Relaxed structures from a DFT study of 2-dimethylaminoethanol adsorbed on α-cristobalite SiO2(101) with 4.9 single silanols per nm²

They can include metastable forms and reference structures, such as a clean host or a free molecule. Learned potentials proposed many of the starting structures, and made any amorphous part.

A slab (C4H27NO65Si32), relaxed in r2SCAN+rVV10 with the first 40 atoms held:
129
Lattice="12.8567 0 0 -2.0524 12.6918 0 0 0 29" pbc="T T F"
H 7.08 2.814 5
H 3.353 5.987 5
H -0.375 9.16 5
H 8.755 12.333 5
H 1.73 0.184 5.474
H 10.859 3.357 5.474
H 7.132 6.53 5.474
H 3.405 9.703 5.474
O 5.86 1.102 6.332
O 2.133 4.275 6.332
O 11.262 7.448 6.332
O 7.535 10.621 6.332
Si 6.589 2.542 6.355
Si 2.862 5.715 6.355
Si -0.866 8.888 6.355
Si 8.264 12.061 6.355
Si 2.254 0.294 6.843
O 9.267 0.518 6.773
Si 11.383 3.467 6.843
O 5.539 3.691 6.773
Si 7.656 6.64 6.843
O 1.812 6.864 6.773
Si 3.929 9.813 6.843
O 10.941 10.037 6.773
O 0 2.816 6.898
O 9.129 5.989 6.898
O 5.402 9.162 6.898
O 1.675 12.335 6.898
Si 5.232 0.017 7.345
O 2.383 1.84 7.29
Si 1.505 3.19 7.345
O 11.512 5.013 7.29
Si 10.634 6.363 7.345
O 7.785 8.186 7.29
Si 6.907 9.536 7.345
O 4.058 11.358 7.29
O 7.806 2.577 7.414
O 4.078 5.75 7.414
O 0.351 8.923 7.414
O 9.48 12.096 7.414
Si 9.108 1.721 7.848
Si 1.644 8.064 7.843
Si 10.778 11.239 7.85
O 10.409 2.677 7.862
Si 5.376 4.892 7.852
O 6.68 5.845 7.865
O 2.953 9.011 7.869
O -0.773 12.191 7.864
O 5.285 0.629 8.837
O 1.565 3.835 8.82
O 10.681 6.998 8.826
O 6.896 10.149 8.846
O 8.94 1.152 9.347
O 1.376 7.475 9.323
O 10.566 10.674 9.346
O 5.177 4.317 9.351
O 0.177 2.09 10.193
O 9.24 5.316 10.223
O 1.84 11.597 10.243
Si 4.664 0.328 10.293
Si 0.922 3.524 10.259
Si 10.036 6.725 10.274
O 5.526 8.47 10.316
Si 6.316 9.889 10.336
O 3.613 1.512 10.639
O -0.13 4.691 10.623
O 9.028 7.922 10.641
Si 1.941 7.61 10.826
O 5.306 11.075 10.767
Si 9.456 1.361 10.868
Si 5.684 4.48 10.879
O 3.409 6.95 10.902
Si -1.742 10.838 10.86
O -0.271 10.191 10.983
O 10.931 0.741 11.079
O 7.166 3.874 11.063
Si 12.479 1.084 11.344
O 9.578 2.926 11.258
Si 8.7 4.276 11.345
O 5.771 6.027 11.335
O 2.086 9.155 11.282
Si 1.26 10.551 11.34
O -1.6 12.394 11.284
O 5.812 0.356 11.426
O 2.087 3.54 11.384
O 11.207 6.694 11.392
Si 4.904 7.397 11.352
O 7.521 9.888 11.408
O 8.418 0.604 11.827
Si 3.393 2.659 11.753
O 4.669 3.652 11.838
Si -0.34 5.825 11.757
O 0.943 6.815 11.832
Si 8.846 9.049 11.798
O 10.104 10.063 11.845
Si 5.121 12.268 11.859
O -0.172 1.817 12.792
O 8.822 4.968 12.819
O 4.912 8.058 12.822
O 1.428 11.207 12.816
H 0.722 1.755 13.155
O 3.046 1.977 13.194
H -0.442 4.161 13.233
H 9.713 5.034 13.184
O -0.616 5.111 13.195
H 8.399 7.447 13.266
O 8.729 8.351 13.253
H 3.415 1.101 13.353
H 2.068 10.715 13.375
O 5.053 11.775 13.387
H 3.8 9.17 13.495
H 4.649 7.477 13.659
H 4.394 11.16 13.729
H 3.748 5.052 13.825
H 2.373 6.157 13.89
O 3.251 9.68 14.139
H 1.822 8.183 14.303
C 3.198 5.741 14.466
N 4.107 6.804 14.91
C 2.519 8.744 14.937
H 5.752 5.513 14.977
H 2.792 5.184 15.319
C 5.251 6.233 15.624
H 1.925 9.335 15.635
C 3.419 7.814 15.732
H 5.954 7.026 15.877
H 4.181 8.419 16.227
H 4.938 5.721 16.544
H 2.821 7.318 16.513

A slab (C4H27NO65Si32), relaxed in r2SCAN+rVV10 with the first 40 atoms held:
129
Lattice="12.8567 0 0 -2.0524 12.6918 0 0 0 29" pbc="T T F"
H 7.08 2.814 5
H 3.353 5.987 5
H -0.375 9.16 5
H 8.755 12.333 5
H 1.73 0.184 5.474
H 10.859 3.357 5.474
H 7.132 6.53 5.474
H 3.405 9.703 5.474
O 5.86 1.102 6.332
O 2.133 4.275 6.332
O 11.262 7.448 6.332
O 7.535 10.621 6.332
Si 6.589 2.542 6.355
Si 2.862 5.715 6.355
Si -0.866 8.888 6.355
Si 8.264 12.061 6.355
Si 2.254 0.294 6.843
O 9.267 0.518 6.773
Si 11.383 3.467 6.843
O 5.539 3.691 6.773
Si 7.656 6.64 6.843
O 1.812 6.864 6.773
Si 3.929 9.813 6.843
O 10.941 10.037 6.773
O 0 2.816 6.898
O 9.129 5.989 6.898
O 5.402 9.162 6.898
O 1.675 12.335 6.898
Si 5.232 0.017 7.345
O 2.383 1.84 7.29
Si 1.505 3.19 7.345
O 11.512 5.013 7.29
Si 10.634 6.363 7.345
O 7.785 8.186 7.29
Si 6.907 9.536 7.345
O 4.058 11.358 7.29
O 7.806 2.577 7.414
O 4.078 5.75 7.414
O 0.351 8.923 7.414
O 9.48 12.096 7.414
Si 9.108 1.721 7.849
Si 1.645 8.065 7.846
Si 10.779 11.239 7.85
O 10.409 2.677 7.863
Si 5.376 4.893 7.854
O 6.681 5.845 7.865
O 2.954 9.012 7.867
O -0.773 12.191 7.864
O 5.273 0.629 8.837
O 1.558 3.837 8.82
O 10.665 7.003 8.825
O 6.925 10.127 8.849
O 1.384 7.49 9.332
O 10.566 10.675 9.346
O 8.937 1.154 9.35
O 5.176 4.337 9.36
O 0.149 2.113 10.196
O 9.213 5.335 10.229
Si 4.639 0.344 10.291
Si 0.904 3.542 10.257
Si 10.011 6.744 10.272
Si 6.307 9.897 10.323
O 1.821 11.612 10.264
O 5.503 8.491 10.35
O 3.593 1.533 10.624
O -0.145 4.716 10.609
O 9.006 7.948 10.638
O 5.317 11.127 10.659
Si 1.924 7.637 10.845
Si 9.441 1.371 10.874
Si 5.664 4.507 10.895
Si -1.752 10.853 10.863
O 3.389 6.977 10.951
O -0.286 10.205 11.007
O 10.915 0.757 11.102
O 7.146 3.902 11.089
Si 12.466 1.102 11.349
O 9.55 2.937 11.259
O 2.062 9.178 11.309
O -1.614 12.413 11.272
O 5.799 0.389 11.417
O 2.064 3.555 11.387
Si 8.683 4.295 11.357
O 5.741 6.05 11.367
O 11.181 6.714 11.391
Si 4.882 7.429 11.405
O 7.485 9.912 11.432
Si 1.242 10.577 11.378
Si 3.371 2.67 11.75
Si -0.366 5.842 11.75
O 8.403 0.598 11.832
O 4.648 3.661 11.835
O 0.913 6.834 11.832
Si 8.824 9.072 11.797
O 10.074 10.093 11.842
Si 5.096 12.269 11.79
O -0.173 1.827 12.799
O 8.83 4.984 12.829
O 1.398 11.255 12.837
O 4.898 8.104 12.869
H 0.726 1.769 13.152
O 3.022 1.974 13.182
H -0.451 4.176 13.229
H 9.727 5.049 13.18
O -0.654 5.118 13.181
H 3.385 1.092 13.335
H 8.387 7.474 13.279
O 8.707 8.381 13.256
O 4.852 11.622 13.253
H 1.974 10.754 13.466
H 5.523 11.026 13.596
H 3.962 5.045 13.713
H 2.444 5.95 13.722
H 4.576 7.542 13.685
H 3.587 9.304 13.677
H 1.721 7.956 14.046
C 3.277 5.616 14.339
O 2.939 9.626 14.33
N 3.988 6.766 14.908
C 2.211 8.516 14.851
H 2.891 4.958 15.13
H 5.781 5.701 15.078
H 1.425 8.941 15.478
C 5.128 6.311 15.704
C 3.082 7.611 15.704
H 5.69 7.173 16.062
H 2.448 6.979 16.344
H 3.689 8.245 16.354
H 4.808 5.708 16.565

A slab (C4H27NO65Si32), relaxed in r2SCAN+rVV10 with the first 40 atoms held:
129
Lattice="12.8567 0 0 -2.0524 12.6918 0 0 0 29" pbc="T T F"
H 7.08 2.814 5
H 3.353 5.987 5
H -0.375 9.16 5
H 8.755 12.333 5
H 1.73 0.184 5.474
H 10.859 3.357 5.474
H 7.132 6.53 5.474
H 3.405 9.703 5.474
O 5.86 1.102 6.332
O 2.133 4.275 6.332
O 11.262 7.448 6.332
O 7.535 10.621 6.332
Si 6.589 2.542 6.355
Si 2.862 5.715 6.355
Si -0.866 8.888 6.355
Si 8.264 12.061 6.355
Si 2.254 0.294 6.843
O 9.267 0.518 6.773
Si 11.383 3.467 6.843
O 5.539 3.691 6.773
Si 7.656 6.64 6.843
O 1.812 6.864 6.773
Si 3.929 9.813 6.843
O 10.941 10.037 6.773
O 0 2.816 6.898
O 9.129 5.989 6.898
O 5.402 9.162 6.898
O 1.675 12.335 6.898
Si 5.232 0.017 7.345
O 2.383 1.84 7.29
Si 1.505 3.19 7.345
O 11.512 5.013 7.29
Si 10.634 6.363 7.345
O 7.785 8.186 7.29
Si 6.907 9.536 7.345
O 4.058 11.358 7.29
O 7.806 2.577 7.414
O 4.078 5.75 7.414
O 0.351 8.923 7.414
O 9.48 12.096 7.414
Si 5.372 4.891 7.844
Si 1.649 8.066 7.849
Si 10.783 11.24 7.848
Si 9.104 1.719 7.852
O 10.408 2.672 7.866
O 6.68 5.84 7.868
O 2.955 9.018 7.864
O -0.774 12.197 7.862
O 5.293 0.663 8.819
O 1.549 3.823 8.828
O 10.623 6.978 8.845
O 6.96 10.15 8.836
O 8.902 1.142 9.349
O 5.113 4.3 9.324
O 1.438 7.501 9.346
O 10.616 10.667 9.345
O 0.108 2.152 10.239
O 5.568 8.429 10.244
O 1.848 11.617 10.192
Si 4.65 0.357 10.258
Si 0.909 3.559 10.28
O 9.254 5.3 10.316
Si 10.043 6.719 10.335
Si 6.34 9.852 10.293
O 3.601 1.527 10.622
O -0.093 4.763 10.645
O 5.289 11.035 10.641
Si 5.675 4.44 10.828
O 9.033 7.906 10.764
Si 9.415 1.305 10.875
O 7.143 3.781 10.919
Si 1.99 7.672 10.858
Si -1.723 10.88 10.865
O 3.459 7.02 10.983
O 10.894 0.692 11.053
O -0.248 10.258 11.076
O -1.599 12.446 11.248
Si 12.424 1.099 11.349
O 9.509 2.853 11.327
O 5.819 5.987 11.276
Si 4.99 7.38 11.339
O 2.135 9.229 11.274
Si 1.298 10.606 11.34
O 5.814 0.371 11.384
O 2.083 3.528 11.396
Si 8.642 4.223 11.356
O 11.247 6.718 11.406
O 7.488 9.88 11.425
O 8.398 0.483 11.837
Si 3.392 2.658 11.76
O 4.676 3.649 11.835
Si -0.278 5.892 11.799
O 0.978 6.906 11.848
O 10.096 10.124 11.826
Si 5.069 12.183 11.754
Si 8.85 9.099 11.857
O 12.525 1.772 12.832
O 8.675 4.884 12.827
O 5.159 8.03 12.817
O 1.502 11.336 12.791
H 3.282 0.991 13.231
H 0.556 1.897 13.188
O 3.123 1.942 13.197
H 2.396 11.275 13.155
O 4.723 11.505 13.197
H 11.991 4.378 13.313
O -0.382 5.207 13.263
H 5.801 7.536 13.371
O 8.782 8.603 13.385
H 5.102 10.634 13.362
H 7.555 6.003 13.489
H 8.421 4.315 13.675
H 8.114 7.999 13.726
H 7.642 1.869 13.87
H 6.216 2.911 13.888
O 6.985 6.496 14.128
H 5.603 4.948 14.216
C 7.047 2.541 14.488
N 7.893 3.652 14.938
C 6.243 5.535 14.886
H 9.592 2.438 15.073
H 6.647 1.976 15.341
H 5.591 6.103 15.55
C 9.041 3.146 15.693
C 7.134 4.638 15.726
H 9.699 3.975 15.952
H 7.851 5.27 16.255
H 6.52 4.122 16.48
H 8.726 2.636 16.613

A slab (C4H27NO65Si32), relaxed in r2SCAN+rVV10 with the first 40 atoms held:
129
Lattice="12.8567 0 0 -2.0524 12.6918 0 0 0 29" pbc="T T F"
H 7.08 2.814 5
H 3.353 5.987 5
H -0.375 9.16 5
H 8.755 12.333 5
H 1.73 0.184 5.474
H 10.859 3.357 5.474
H 7.132 6.53 5.474
H 3.405 9.703 5.474
O 5.86 1.102 6.332
O 2.133 4.275 6.332
O 11.262 7.448 6.332
O 7.535 10.621 6.332
Si 6.589 2.542 6.355
Si 2.862 5.715 6.355
Si -0.866 8.888 6.355
Si 8.264 12.061 6.355
Si 2.254 0.294 6.843
O 9.267 0.518 6.773
Si 11.383 3.467 6.843
O 5.539 3.691 6.773
Si 7.656 6.64 6.843
O 1.812 6.864 6.773
Si 3.929 9.813 6.843
O 10.941 10.037 6.773
O 0 2.816 6.898
O 9.129 5.989 6.898
O 5.402 9.162 6.898
O 1.675 12.335 6.898
Si 5.232 0.017 7.345
O 2.383 1.84 7.29
Si 1.505 3.19 7.345
O 11.512 5.013 7.29
Si 10.634 6.363 7.345
O 7.785 8.186 7.29
Si 6.907 9.536 7.345
O 4.058 11.358 7.29
O 7.806 2.577 7.414
O 4.078 5.75 7.414
O 0.351 8.923 7.414
O 9.48 12.096 7.414
Si 10.782 11.24 7.85
Si 9.104 1.716 7.852
O 10.406 2.673 7.865
Si 5.378 4.894 7.856
O 6.682 5.846 7.864
Si 1.646 8.065 7.851
O 2.954 9.014 7.865
O -0.774 12.196 7.862
O 5.274 0.656 8.823
O 1.541 3.83 8.824
O 10.635 7.001 8.828
O 6.941 10.146 8.838
O 8.903 1.124 9.342
O 1.398 7.502 9.344
O 10.606 10.675 9.349
O 5.188 4.351 9.37
O 0.051 2.163 10.2
O 1.801 11.632 10.213
Si 4.609 0.372 10.257
Si 0.856 3.567 10.254
O 9.2 5.345 10.267
Si 9.984 6.767 10.285
O 5.479 8.476 10.252
Si 6.287 9.883 10.288
O 3.561 1.557 10.587
O -0.153 4.775 10.596
O 5.265 11.098 10.607
O 8.983 7.974 10.652
Si 9.382 1.331 10.876
Si 5.646 4.52 10.915
Si 1.913 7.67 10.868
Si 11.085 10.896 10.881
O 3.383 7.029 11.003
O 10.859 0.727 11.112
O -0.3 10.282 11.125
O 9.492 2.898 11.238
O 7.122 3.917 11.152
Si 12.398 1.13 11.348
O 2.055 9.225 11.291
O -1.645 12.466 11.255
O 5.762 0.401 11.392
O 2.01 3.543 11.39
Si 8.676 4.284 11.379
O 5.733 6.07 11.38
O 11.165 6.762 11.388
Si 4.893 7.459 11.375
O 7.424 9.892 11.433
Si 1.252 10.622 11.366
Si 3.333 2.679 11.73
Si 5.03 12.221 11.748
O 8.342 0.543 11.836
O 4.597 3.684 11.828
Si -0.384 5.889 11.75
O 0.893 6.879 11.843
Si 8.793 9.099 11.819
O 10.027 10.144 11.826
O -0.258 1.847 12.804
O 4.995 8.198 12.816
O 1.484 11.347 12.813
O 8.886 4.909 12.864
H 9.788 5.156 13.108
H 3.281 1.01 13.219
H 0.633 1.783 13.173
O 3.03 1.941 13.154
H -0.478 4.218 13.233
O -0.72 5.149 13.161
H 2.388 11.297 13.156
O 4.687 11.493 13.166
O 8.732 8.469 13.292
H 5.006 10.588 13.27
H 5.577 7.749 13.468
H 8.062 7.799 13.53
H 6.183 2.413 13.729
H 6.661 5.894 13.764
H 7.832 2.899 14.153
O 6.792 6.771 14.197
C 6.8 2.87 14.503
H 4.34 3.649 14.504
N 6.331 4.227 14.753
C 4.945 4.22 15.205
H 4.549 5.236 15.248
H 6.751 2.241 15.406
H 8.23 4.745 15.381
C 6.921 6.433 15.586
C 7.2 4.938 15.684
H 7.744 7.012 16.008
H 5.999 6.71 16.106
H 4.843 3.763 16.203
H 7.075 4.6 16.726
